Relaxed structures from a DFT study of Al at the Σ7 (111) twist grain boundary in fcc Cu

They can include metastable forms and reference structures, such as a clean host or a free molecule. Learned potentials proposed many of the starting structures, and made any amorphous part.

A periodic cell (AlCu272), relaxed in r2SCAN with the first 42 atoms held:
273
Lattice="10.0342 5.7932 0 -10.0342 5.7932 0 0.9193 1.8469 27.0566" pbc="T T T"
Cu -2.649 2.04 0.041
Cu -4.966 2.892 0.038
Cu 1.723 2.892 0.038
Cu -0.711 3.716 0.015
Cu 5.978 3.716 0.015
Cu -7.898 6.226 0.034
Cu -1.209 6.226 0.034
Cu 5.481 6.226 0.034
Cu -5.994 7.833 0.041
Cu 0.696 7.833 0.041
Cu -1.621 8.685 0.038
Cu 2.634 9.509 0.015
Cu -0.296 1.278 0.087
Cu -3.052 4.601 0.088
Cu 3.637 4.601 0.088
Cu -5.489 5.315 0.107
Cu 1.201 5.315 0.107
Cu 7.89 5.315 0.107
Cu -3.64 7.071 0.087
Cu 3.049 7.071 0.087
Cu 0.293 10.394 0.088
Cu 1.228 2.668 24.914
Cu -2.705 5.989 24.91
Cu 3.984 5.988 24.91
Cu -4.551 7.746 24.891
Cu 2.138 7.746 24.891
Cu 8.828 7.746 24.891
Cu -2.117 8.461 24.914
Cu 4.572 8.461 24.914
Cu 0.64 11.782 24.91
Cu 3.565 3.552 24.982
Cu -0.69 4.374 24.962
Cu -5.063 5.232 24.956
Cu 1.626 5.232 24.956
Cu -6.964 6.836 24.963
Cu -0.274 6.836 24.963
Cu 6.415 6.836 24.963
Cu 0.22 9.345 24.982
Cu 6.91 9.345 24.982
Cu -4.034 10.167 24.962
Cu 2.655 10.167 24.962
Cu -1.718 11.024 24.956
Cu 2.64 1.78 2.12
Cu 0.258 2.624 2.111
Cu -2.132 3.427 2.108
Cu 4.558 3.428 2.109
Cu -4.515 4.258 2.134
Cu 2.174 4.259 2.134
Cu -6.933 5.091 2.115
Cu -0.244 5.09 2.115
Cu 6.446 5.09 2.116
Cu -9.309 5.936 2.13
Cu -2.619 5.935 2.13
Cu 4.071 5.935 2.131
Cu -5.014 6.744 2.134
Cu 1.675 6.743 2.133
Cu 8.364 6.743 2.133
Cu -0.705 7.572 2.119
Cu 5.984 7.572 2.119
Cu -3.087 8.418 2.112
Cu 3.602 8.418 2.111
Cu 1.213 9.221 2.107
Cu -1.17 10.052 2.133
Cu 1.213 1.503 4.183
Cu -1.175 2.325 4.18
Cu -3.562 3.148 4.184
Cu 3.128 3.149 4.185
Cu -5.956 3.983 4.182
Cu 0.734 3.982 4.184
Cu -1.658 4.805 4.18
Cu 5.031 4.806 4.182
Cu -4.042 5.635 4.19
Cu 2.645 5.635 4.191
Cu 9.335 5.636 4.189
Cu -6.435 6.461 4.185
Cu 0.254 6.46 4.184
Cu 6.942 6.46 4.185
Cu -2.132 7.295 4.182
Cu 4.557 7.295 4.185
Cu -4.518 8.119 4.182
Cu 2.171 8.118 4.179
Cu -0.216 8.942 4.182
Cu -2.61 9.776 4.183
Cu 1.687 10.6 4.178
Cu -0.216 1.216 6.244
Cu 1.694 2.869 6.248
Cu -0.697 3.696 6.245
Cu -3.084 4.521 6.247
Cu 3.604 4.522 6.249
Cu -5.471 5.352 6.246
Cu 1.216 5.35 6.25
Cu 7.906 5.352 6.247
Cu -7.863 6.179 6.241
Cu -1.174 6.177 6.243
Cu 5.515 6.178 6.246
Cu -3.559 7.008 6.247
Cu 3.127 7.008 6.247
Cu -5.949 7.833 6.249
Cu 0.74 7.832 6.245
Cu 7.428 7.832 6.247
Cu -1.65 8.662 6.244
Cu 5.038 8.662 6.247
Cu -4.041 9.491 6.247
Cu 2.648 9.49 6.243
Cu 0.259 10.315 6.242
Cu 0.259 2.587 8.31
Cu -2.127 3.41 8.314
Cu 4.562 3.412 8.316
Cu -4.512 4.236 8.31
Cu 2.175 4.235 8.313
Cu -6.896 5.071 8.301
Cu -0.211 5.068 8.308
Cu 6.478 5.071 8.31
Cu -2.602 5.893 8.304
Cu 4.086 5.895 8.306
Cu -4.986 6.724 8.312
Cu 1.701 6.723 8.312
Cu 8.39 6.724 8.311
Cu -7.38 7.548 8.31
Cu -0.691 7.545 8.305
Cu 5.998 7.548 8.311
Cu -3.084 8.382 8.31
Cu 3.605 8.381 8.309
Cu 1.217 9.204 8.305
Cu -1.17 10.028 8.304
Cu 0.742 11.688 8.296
Cu 1.719 10.58 10.342
Cu 1.212 1.478 10.357
Cu -1.17 2.306 10.388
Cu -3.56 3.117 10.384
Cu 3.128 3.116 10.386
Cu 0.743 3.958 10.376
Cu -1.635 4.785 10.365
Cu 5.054 4.789 10.364
Cu -4.026 5.597 10.367
Cu 2.66 5.595 10.367
Cu -6.4 6.443 10.374
Cu 0.284 6.438 10.374
Cu 6.977 6.443 10.376
Cu -2.132 7.272 10.359
Cu 4.558 7.273 10.361
Cu -4.515 8.103 10.386
Cu 2.173 8.101 10.384
Cu -0.218 8.903 10.367
Cu -2.6 9.755 10.374
Cu 4.094 9.755 10.372
Cu -0.683 11.387 10.353
Cu -3.012 4.469 12.421
Cu 3.676 4.463 12.42
Cu -7.838 6.207 12.374
Cu -1.151 6.211 12.384
Cu 5.545 6.212 12.383
Cu -3.588 6.934 12.408
Cu 3.103 6.923 12.408
Cu 9.793 6.917 12.407
Cu -1.687 8.648 12.449
Cu 2.696 9.477 12.444
Cu 0.351 10.244 12.374
Cu 1.648 2.848 12.454
Cu -0.663 3.685 12.458
Cu -5.439 5.318 12.467
Cu 1.248 5.311 12.462
Cu 7.939 5.311 12.463
Cu -5.949 7.823 12.48
Cu 0.747 7.815 12.471
Cu 7.431 7.831 12.476
Cu 5 8.646 12.451
Cu -4.01 9.482 12.451
Cu 0.238 1.693 14.646
Cu 2.619 2.422 14.604
Cu -1.768 3.277 14.589
Cu 0.674 4.102 14.573
Cu -3.682 4.976 14.631
Cu 3.009 4.982 14.625
Cu -5.524 6.595 14.594
Cu 1.162 6.589 14.59
Cu 7.824 6.604 14.594
Cu 3.579 7.467 14.646
Cu -0.735 8.186 14.604
Cu 5.951 8.215 14.608
Cu -5.112 9.068 14.584
Cu 1.581 9.069 14.573
Cu -2.699 9.88 14.577
Cu 4.015 9.89 14.573
Al -0.345 10.776 14.589
Cu -1.261 5.695 14.669
Cu 5.416 5.707 14.669
Cu -3.109 7.454 14.652
Cu 2.101 11.511 14.67
Cu -0.293 3.026 16.676
Cu 2.099 3.824 16.664
Cu 4.479 4.646 16.691
Cu -2.211 4.651 16.697
Cu -6.478 5.48 16.678
Cu 0.207 5.485 16.675
Cu 6.892 5.481 16.678
Cu -4.104 6.319 16.69
Cu 2.589 6.325 16.683
Cu 9.275 6.332 16.686
Cu -8.398 7.142 16.695
Cu -1.712 7.133 16.697
Cu 4.981 7.136 16.693
Cu -6.016 7.961 16.678
Cu 0.679 7.961 16.677
Cu 7.363 7.968 16.683
Cu -3.641 8.804 16.676
Cu 3.055 8.812 16.67
Cu -1.248 9.609 16.666
Cu 5.446 9.613 16.67
Cu 1.14 10.443 16.694
Cu 1.153 2.728 18.742
Cu 3.54 3.548 18.746
Cu -0.756 4.385 18.748
Cu 5.934 4.381 18.746
Cu -5.052 5.205 18.746
Cu 1.638 5.208 18.741
Cu 4.024 6.034 18.749
Cu -6.967 6.859 18.749
Cu -0.276 6.863 18.748
Cu 6.415 6.861 18.749
Cu -4.581 7.692 18.746
Cu 2.113 7.695 18.744
Cu 8.801 7.697 18.747
Cu -2.194 8.52 18.744
Cu 4.499 8.519 18.743
Cu 0.196 9.343 18.748
Cu 2.59 10.174 18.747
Cu -1.706 11.001 18.743
Cu -3.148 3.55 18.752
Cu -2.668 6.035 18.755
Cu 0.677 11.828 18.753
Cu -1.706 3.272 20.814
Cu 0.688 4.104 20.809
Cu -3.616 4.928 20.817
Cu 3.074 4.927 20.814
Cu -1.229 5.752 20.814
Cu 5.461 5.752 20.812
Cu -5.532 6.585 20.81
Cu 1.157 6.586 20.809
Cu 7.848 6.586 20.81
Cu -3.141 7.413 20.807
Cu 3.549 7.411 20.806
Cu 10.239 7.412 20.806
Cu -7.444 8.239 20.813
Cu -0.755 8.24 20.814
Cu 5.935 8.239 20.815
Cu -5.053 9.065 20.812
Cu 1.637 9.064 20.813
Cu -2.658 9.899 20.81
Cu 4.032 9.897 20.81
Cu -0.271 10.72 20.817
Cu 2.116 11.544 20.814
Cu -0.252 3.003 22.862
Cu 2.13 3.833 22.889
Cu -2.169 4.636 22.886
Cu 4.52 4.637 22.885
Cu 0.211 5.481 22.877
Cu 6.901 5.482 22.878
Cu -4.097 6.312 22.864
Cu 2.592 6.311 22.864
Cu -8.391 7.119 22.868
Cu -1.702 7.12 22.868
Cu 4.987 7.119 22.868
Cu -6.015 7.964 22.882
Cu 0.674 7.963 22.882
Cu 7.365 7.964 22.883
Cu -3.597 8.797 22.862
Cu 3.092 8.796 22.863
Cu -1.214 9.625 22.889
Cu 5.475 9.626 22.889
Cu 1.176 10.429 22.887
Cu 3.556 11.274 22.877
Cu -0.752 12.104 22.865

A periodic cell (AlCu272), relaxed in r2SCAN with the first 42 atoms held:
273
Lattice="10.0342 5.7932 0 -10.0342 5.7932 0 0.9193 1.8469 27.0566" pbc="T T T"
Cu -2.649 2.04 0.041
Cu -4.966 2.892 0.038
Cu 1.723 2.892 0.038
Cu -0.711 3.716 0.015
Cu 5.978 3.716 0.015
Cu -7.898 6.226 0.034
Cu -1.209 6.226 0.034
Cu 5.481 6.226 0.034
Cu -5.994 7.833 0.041
Cu 0.696 7.833 0.041
Cu -1.621 8.685 0.038
Cu 2.634 9.509 0.015
Cu -0.296 1.278 0.087
Cu -3.052 4.601 0.088
Cu 3.637 4.601 0.088
Cu -5.489 5.315 0.107
Cu 1.201 5.315 0.107
Cu 7.89 5.315 0.107
Cu -3.64 7.071 0.087
Cu 3.049 7.071 0.087
Cu 0.293 10.394 0.088
Cu 1.228 2.668 24.914
Cu -2.705 5.989 24.91
Cu 3.984 5.988 24.91
Cu -4.551 7.746 24.891
Cu 2.138 7.746 24.891
Cu 8.828 7.746 24.891
Cu -2.117 8.461 24.914
Cu 4.572 8.461 24.914
Cu 0.64 11.782 24.91
Cu 3.565 3.552 24.982
Cu -0.69 4.374 24.962
Cu -5.063 5.232 24.956
Cu 1.626 5.232 24.956
Cu -6.964 6.836 24.963
Cu -0.274 6.836 24.963
Cu 6.415 6.836 24.963
Cu 0.22 9.345 24.982
Cu 6.91 9.345 24.982
Cu -4.034 10.167 24.962
Cu 2.655 10.167 24.962
Cu -1.718 11.024 24.956
Cu 2.634 1.784 2.12
Cu 0.252 2.629 2.11
Cu -2.137 3.433 2.108
Cu 4.553 3.432 2.109
Cu -4.52 4.263 2.134
Cu 2.17 4.262 2.134
Cu -6.938 5.095 2.115
Cu -0.248 5.094 2.115
Cu 6.441 5.094 2.116
Cu -9.314 5.94 2.13
Cu -2.624 5.94 2.131
Cu 4.065 5.939 2.13
Cu -5.02 6.748 2.134
Cu 1.67 6.747 2.132
Cu 8.358 6.748 2.133
Cu -0.711 7.577 2.12
Cu 5.979 7.577 2.119
Cu -3.093 8.422 2.112
Cu 3.597 8.423 2.11
Cu 1.207 9.226 2.107
Cu -1.176 10.056 2.134
Cu 1.202 1.51 4.183
Cu -1.184 2.334 4.18
Cu -3.57 3.159 4.182
Cu 3.118 3.156 4.185
Cu -5.965 3.992 4.182
Cu 0.724 3.989 4.181
Cu -1.667 4.815 4.18
Cu 5.021 4.814 4.182
Cu -4.053 5.645 4.191
Cu 2.636 5.643 4.189
Cu 9.324 5.644 4.188
Cu -6.446 6.469 4.187
Cu 0.244 6.468 4.184
Cu 6.932 6.469 4.185
Cu -2.143 7.304 4.185
Cu 4.547 7.304 4.182
Cu -4.53 8.127 4.183
Cu 2.16 8.127 4.176
Cu -0.227 8.95 4.183
Cu -2.621 9.784 4.184
Cu 1.676 10.608 4.179
Cu -0.233 1.226 6.244
Cu 1.68 2.878 6.247
Cu -0.709 3.708 6.243
Cu -3.097 4.536 6.247
Cu 3.589 4.533 6.248
Cu 1.202 5.36 6.245
Cu 7.889 5.364 6.249
Cu -7.879 6.189 6.244
Cu -1.186 6.191 6.245
Cu 5.5 6.192 6.244
Cu -3.576 7.021 6.25
Cu 3.113 7.021 6.243
Cu 0.725 7.844 6.243
Cu 7.414 7.846 6.245
Cu -1.665 8.674 6.248
Cu 5.027 8.676 6.242
Cu -4.057 9.503 6.249
Cu 2.633 9.502 6.241
Cu 0.242 10.329 6.243
Cu -5.486 5.363 6.25
Cu -5.965 7.844 6.251
Cu 0.239 2.601 8.307
Cu -2.145 3.428 8.31
Cu 4.54 3.425 8.317
Cu 2.153 4.245 8.311
Cu -4.529 4.252 8.31
Cu -6.918 5.089 8.308
Cu -0.232 5.081 8.308
Cu 6.457 5.087 8.311
Cu -2.621 5.912 8.306
Cu 4.068 5.906 8.303
Cu -5.006 6.739 8.318
Cu 1.678 6.731 8.305
Cu 8.369 6.742 8.311
Cu -7.401 7.561 8.313
Cu -0.715 7.563 8.31
Cu 5.982 7.565 8.308
Cu -3.105 8.399 8.314
Cu 3.592 8.398 8.302
Cu 1.193 9.226 8.305
Cu -1.193 10.048 8.31
Cu 0.719 11.706 8.302
Cu 1.185 1.503 10.36
Cu -1.197 2.328 10.384
Cu -3.583 3.131 10.382
Cu 3.103 3.128 10.388
Cu 0.718 3.975 10.374
Cu -1.664 4.802 10.362
Cu 5.032 4.802 10.367
Cu -4.051 5.617 10.368
Cu 2.637 5.6 10.371
Cu -6.428 6.463 10.384
Cu 0.247 6.451 10.382
Cu 6.954 6.458 10.379
Cu -2.163 7.292 10.364
Cu 4.546 7.284 10.362
Cu -4.542 8.121 10.392
Al 2.151 8.12 10.402
Cu -0.256 8.931 10.386
Cu -2.628 9.772 10.379
Cu 4.076 9.78 10.378
Cu 1.684 10.616 10.364
Cu -0.711 11.411 10.362
Cu -3.047 4.478 12.412
Cu 3.654 4.476 12.418
Cu -7.877 6.248 12.391
Cu -1.2 6.234 12.389
Cu 5.511 6.229 12.389
Cu -3.629 6.949 12.414
Cu 3.074 6.933 12.433
Cu 9.754 6.954 12.406
Cu 0.303 10.279 12.415
Cu 1.627 2.874 12.459
Cu -0.691 3.719 12.453
Cu -5.471 5.334 12.469
Cu 1.214 5.328 12.471
Cu 7.913 5.327 12.463
Cu -5.969 7.841 12.486
Cu 0.709 7.836 12.499
Cu 7.408 7.838 12.479
Cu -1.72 8.659 12.464
Cu 4.971 8.661 12.462
Cu -4.029 9.507 12.46
Cu 2.658 9.527 12.476
Cu 0.269 1.642 14.644
Cu 2.632 2.395 14.6
Cu -1.744 3.254 14.589
Cu 0.69 4.073 14.575
Cu -3.656 4.963 14.638
Cu 3.028 4.963 14.638
Cu -5.504 6.582 14.596
Cu 1.185 6.581 14.601
Cu 7.875 6.581 14.59
Cu -3.075 7.439 14.647
Cu -0.715 8.191 14.61
Cu 5.978 8.189 14.601
Cu -5.089 9.05 14.593
Cu 1.601 9.045 14.604
Cu -2.655 9.872 14.575
Cu 4.041 9.871 14.581
Cu -0.314 10.752 14.639
Cu -1.226 5.679 14.669
Cu 5.455 5.681 14.67
Cu 3.611 7.444 14.661
Cu 2.116 11.468 14.667
Cu -0.27 2.997 16.67
Cu 2.121 3.801 16.666
Cu -2.187 4.63 16.694
Cu 4.501 4.631 16.696
Cu -6.46 5.464 16.678
Cu 0.231 5.461 16.678
Cu 6.919 5.464 16.676
Cu -4.082 6.307 16.688
Cu 2.608 6.307 16.693
Cu 9.297 6.307 16.686
Cu -8.377 7.117 16.692
Cu -1.688 7.116 16.696
Cu 5.003 7.118 16.698
Cu -5.995 7.946 16.68
Cu 0.694 7.944 16.686
Cu 7.385 7.945 16.678
Cu -3.615 8.792 16.671
Cu 3.075 8.794 16.681
Cu -1.225 9.596 16.67
Cu 5.467 9.595 16.669
Cu 1.157 10.424 16.697
Cu 1.17 2.712 18.741
Cu -3.131 3.533 18.748
Cu 3.557 3.534 18.748
Cu -0.738 4.367 18.745
Cu 5.952 4.367 18.745
Cu -5.035 5.192 18.743
Cu 1.655 5.192 18.744
Cu -6.948 6.846 18.748
Cu 6.432 6.846 18.749
Cu -4.561 7.68 18.744
Cu 2.129 7.68 18.748
Cu 8.818 7.68 18.743
Cu -2.174 8.505 18.742
Cu 4.516 8.505 18.745
Cu 2.606 10.162 18.749
Cu -1.689 10.987 18.743
Cu -2.65 6.019 18.752
Cu 4.041 6.02 18.754
Cu -0.259 6.845 18.751
Cu 0.213 9.327 18.751
Cu 0.695 11.814 18.752
Cu -1.696 3.262 20.812
Cu 0.698 4.095 20.808
Cu -3.605 4.917 20.815
Cu 3.085 4.917 20.816
Cu -1.218 5.741 20.813
Cu 5.473 5.742 20.813
Cu -5.521 6.576 20.809
Cu 1.169 6.576 20.811
Cu 7.859 6.577 20.809
Cu -3.129 7.402 20.805
Cu 3.561 7.402 20.807
Cu 10.25 7.403 20.805
Cu -7.434 8.23 20.813
Cu -0.744 8.229 20.815
Cu 5.946 8.229 20.815
Cu -5.041 9.055 20.811
Cu 1.648 9.055 20.814
Cu -2.646 9.888 20.808
Cu 4.043 9.888 20.81
Cu -0.259 10.711 20.816
Cu 2.127 11.536 20.814
Cu -0.247 2.998 22.862
Cu 2.135 3.828 22.888
Cu -2.165 4.631 22.886
Cu 4.525 4.631 22.886
Cu 0.217 5.476 22.877
Cu 6.907 5.476 22.877
Cu -4.092 6.306 22.863
Cu 2.598 6.305 22.864
Cu -8.386 7.115 22.868
Cu -1.697 7.114 22.868
Cu 4.993 7.114 22.869
Cu -6.01 7.959 22.881
Cu 0.68 7.958 22.882
Cu 7.37 7.958 22.882
Cu -3.591 8.791 22.862
Cu 3.098 8.791 22.863
Cu -1.209 9.621 22.888
Cu 5.48 9.621 22.889
Cu 1.18 10.424 22.887
Cu 3.562 11.27 22.877
Cu -0.747 12.099 22.863

A periodic cell (AlCu272), relaxed in r2SCAN with the first 42 atoms held:
273
Lattice="10.0342 5.7932 0 -10.0342 5.7932 0 0.9193 1.8469 27.0566" pbc="T T T"
Cu -2.649 2.04 0.041
Cu -4.966 2.892 0.038
Cu 1.723 2.892 0.038
Cu -0.711 3.716 0.015
Cu 5.978 3.716 0.015
Cu -7.898 6.226 0.034
Cu -1.209 6.226 0.034
Cu 5.481 6.226 0.034
Cu -5.994 7.833 0.041
Cu 0.696 7.833 0.041
Cu -1.621 8.685 0.038
Cu 2.634 9.509 0.015
Cu -0.296 1.278 0.087
Cu -3.052 4.601 0.088
Cu 3.637 4.601 0.088
Cu -5.489 5.315 0.107
Cu 1.201 5.315 0.107
Cu 7.89 5.315 0.107
Cu -3.64 7.071 0.087
Cu 3.049 7.071 0.087
Cu 0.293 10.394 0.088
Cu 1.228 2.668 24.914
Cu -2.705 5.989 24.91
Cu 3.984 5.988 24.91
Cu -4.551 7.746 24.891
Cu 2.138 7.746 24.891
Cu 8.828 7.746 24.891
Cu -2.117 8.461 24.914
Cu 4.572 8.461 24.914
Cu 0.64 11.782 24.91
Cu 3.565 3.552 24.982
Cu -0.69 4.374 24.962
Cu -5.063 5.232 24.956
Cu 1.626 5.232 24.956
Cu -6.964 6.836 24.963
Cu -0.274 6.836 24.963
Cu 6.415 6.836 24.963
Cu 0.22 9.345 24.982
Cu 6.91 9.345 24.982
Cu -4.034 10.167 24.962
Cu 2.655 10.167 24.962
Cu -1.718 11.024 24.956
Cu 2.631 1.786 2.12
Cu 0.249 2.631 2.112
Cu -2.139 3.435 2.108
Cu 4.549 3.434 2.109
Cu -4.523 4.265 2.134
Cu 2.167 4.264 2.135
Cu -6.941 5.097 2.115
Cu -0.251 5.097 2.115
Cu 6.438 5.096 2.115
Cu -9.317 5.942 2.13
Cu -2.627 5.941 2.13
Cu 4.062 5.942 2.13
Cu -5.023 6.75 2.133
Cu 1.667 6.75 2.133
Cu 8.356 6.75 2.133
Cu -0.713 7.579 2.12
Cu 5.976 7.579 2.119
Cu -3.096 8.424 2.111
Cu 3.594 8.425 2.111
Cu 1.205 9.228 2.108
Cu -1.178 10.058 2.134
Cu 1.196 1.514 4.185
Cu -1.19 2.337 4.181
Cu -3.577 3.16 4.184
Cu 3.112 3.161 4.186
Cu -5.971 3.995 4.182
Cu 0.719 3.995 4.184
Cu -1.674 4.818 4.18
Cu 5.015 4.818 4.18
Cu -4.059 5.647 4.19
Cu 2.63 5.648 4.19
Cu 9.319 5.648 4.19
Cu -6.452 6.473 4.186
Cu 0.238 6.472 4.185
Cu 6.926 6.472 4.185
Cu -2.148 7.307 4.182
Cu 4.541 7.308 4.182
Cu -4.535 8.131 4.181
Cu 2.154 8.131 4.181
Cu -0.233 8.954 4.183
Cu -2.627 9.788 4.182
Cu 1.671 10.612 4.18
Cu -0.241 1.232 6.248
Cu 1.67 2.885 6.249
Cu -0.719 3.714 6.246
Cu -3.108 4.538 6.245
Cu 3.581 4.538 6.248
Cu -5.495 5.369 6.249
Cu 7.882 5.368 6.248
Cu -7.886 6.196 6.245
Cu -1.197 6.195 6.243
Cu 5.491 6.195 6.243
Cu -3.584 7.025 6.246
Cu 3.104 7.025 6.246
Cu -5.973 7.85 6.25
Cu 7.405 7.849 6.247
Cu 0.716 7.85 6.247
Cu -1.674 8.679 6.243
Cu 5.015 8.679 6.245
Cu -4.064 9.507 6.245
Cu 2.626 9.509 6.244
Cu 0.237 10.333 6.246
Cu 1.194 5.369 6.251
Cu 0.229 2.609 8.312
Cu -2.158 3.431 8.311
Cu 4.532 3.434 8.314
Cu -4.543 4.256 8.308
Cu 2.144 4.257 8.313
Cu -6.927 5.094 8.308
Cu -0.242 5.091 8.309
Cu 6.445 5.093 8.306
Cu -2.633 5.914 8.3
Cu 4.053 5.918 8.303
Cu -5.017 6.747 8.314
Cu 1.67 6.748 8.314
Cu 8.359 6.744 8.314
Cu -7.41 7.57 8.313
Cu -0.721 7.57 8.308
Cu 5.966 7.569 8.308
Cu -3.113 8.403 8.307
Cu 3.574 8.405 8.308
Cu 1.19 9.228 8.309
Cu -1.2 10.05 8.308
Cu 0.712 11.71 8.304
Cu 1.176 1.506 10.362
Cu -1.211 2.334 10.386
Cu -3.6 3.136 10.381
Cu 3.091 3.142 10.385
Cu 0.707 3.984 10.378
Cu -1.673 4.807 10.359
Cu 5.013 4.819 10.36
Cu -4.068 5.617 10.362
Cu 2.62 5.624 10.365
Cu -6.44 6.469 10.381
Cu 0.248 6.465 10.379
Cu 6.931 6.472 10.376
Cu -2.172 7.291 10.356
Cu 4.515 7.3 10.359
Cu -4.555 8.13 10.386
Cu 2.138 8.131 10.387
Cu -0.247 8.936 10.376
Cu -2.64 9.785 10.37
Cu 4.056 9.778 10.374
Cu 1.681 10.609 10.359
Cu -0.72 11.42 10.363
Cu -3.06 4.487 12.406
Cu 3.626 4.493 12.407
Cu -1.205 6.225 12.387
Cu -7.892 6.25 12.389
Cu 5.48 6.251 12.388
Cu -3.655 6.949 12.412
Cu 3.05 6.959 12.409
Cu 9.738 6.969 12.409
Cu 0.303 10.3 12.406
Cu 1.616 2.877 12.46
Cu -0.7 3.726 12.455
Cu -5.494 5.332 12.461
Cu 1.204 5.335 12.465
Cu 7.885 5.355 12.46
Cu -5.987 7.849 12.483
Cu 0.713 7.846 12.49
Cu 7.395 7.853 12.48
Al -1.728 8.669 12.477
Cu 4.961 8.669 12.459
Cu -4.06 9.535 12.456
Cu 2.646 9.519 12.456
Cu 0.278 1.63 14.644
Cu 2.634 2.39 14.6
Cu -1.735 3.248 14.592
Cu 0.698 4.067 14.571
Cu -3.649 4.955 14.64
Cu 3.043 4.951 14.641
Cu -5.494 6.579 14.588
Cu 1.203 6.571 14.597
Cu 7.886 6.583 14.593
Cu -3.063 7.428 14.648
Cu 3.628 7.427 14.643
Cu -0.694 8.175 14.631
Cu 5.983 8.186 14.598
Cu -5.085 9.04 14.595
Cu 1.621 9.035 14.601
Cu -2.648 9.87 14.581
Cu 4.046 9.863 14.573
Cu -0.305 10.74 14.641
Cu -1.215 5.667 14.669
Cu 5.473 5.672 14.665
Cu 2.126 11.46 14.662
Cu -0.261 2.993 16.668
Cu 2.129 3.796 16.666
Cu -2.18 4.627 16.695
Cu 4.515 4.625 16.694
Cu -6.452 5.458 16.673
Cu 0.24 5.459 16.677
Cu 6.929 5.461 16.678
Cu -4.075 6.302 16.688
Cu 2.621 6.3 16.689
Cu 9.305 6.301 16.687
Cu -8.37 7.11 16.691
Cu -1.68 7.11 16.703
Cu 5.013 7.112 16.692
Cu -5.988 7.939 16.678
Cu 0.711 7.938 16.692
Cu 7.392 7.943 16.679
Cu -3.605 8.786 16.673
Cu 3.088 8.785 16.673
Cu -1.217 9.589 16.678
Cu 5.474 9.59 16.667
Cu 1.165 10.417 16.694
Cu 1.177 2.708 18.74
Cu -3.126 3.53 18.749
Cu 3.564 3.53 18.747
Cu -0.731 4.363 18.744
Cu 5.96 4.363 18.746
Cu -5.03 5.188 18.742
Cu 1.663 5.189 18.743
Cu -6.942 6.841 18.746
Cu 6.438 6.843 18.749
Cu -4.555 7.676 18.743
Cu 2.139 7.675 18.748
Cu 8.824 7.676 18.743
Cu -2.168 8.5 18.748
Cu 4.523 8.5 18.743
Cu 2.613 10.155 18.744
Cu -1.683 10.982 18.746
Cu -2.645 6.015 18.754
Cu 4.049 6.015 18.752
Cu -0.252 6.84 18.752
Cu 0.22 9.322 18.752
Cu 0.702 11.808 18.75
Cu -1.692 3.259 20.811
Cu 0.702 4.092 20.808
Cu -3.601 4.914 20.815
Cu 3.09 4.914 20.815
Cu -1.214 5.738 20.814
Cu 5.478 5.739 20.813
Cu -5.516 6.573 20.808
Cu 1.174 6.573 20.81
Cu 7.863 6.574 20.81
Cu -3.126 7.398 20.807
Cu 3.566 7.399 20.807
Cu 10.254 7.399 20.804
Cu -7.429 8.227 20.812
Cu -0.739 8.226 20.817
Cu 5.95 8.227 20.815
Cu -5.036 9.052 20.811
Cu 1.654 9.051 20.813
Cu -2.642 9.885 20.811
Cu 4.047 9.885 20.808
Cu -0.254 10.708 20.817
Cu 2.131 11.532 20.812
Cu -0.245 2.996 22.861
Cu 2.137 3.826 22.888
Cu -2.163 4.629 22.886
Cu 4.527 4.629 22.886
Cu 0.219 5.474 22.877
Cu 6.909 5.475 22.878
Cu -4.09 6.304 22.864
Cu 2.6 6.304 22.864
Cu -8.384 7.113 22.867
Cu -1.695 7.112 22.869
Cu 4.996 7.113 22.869
Cu -6.007 7.957 22.881
Cu 0.682 7.956 22.882
Cu 7.372 7.957 22.881
Cu -3.589 8.789 22.863
Cu 3.1 8.789 22.862
Cu -1.207 9.619 22.889
Cu 5.482 9.619 22.889
Cu 1.183 10.422 22.887
Cu 3.564 11.268 22.876
Cu -0.744 12.098 22.864
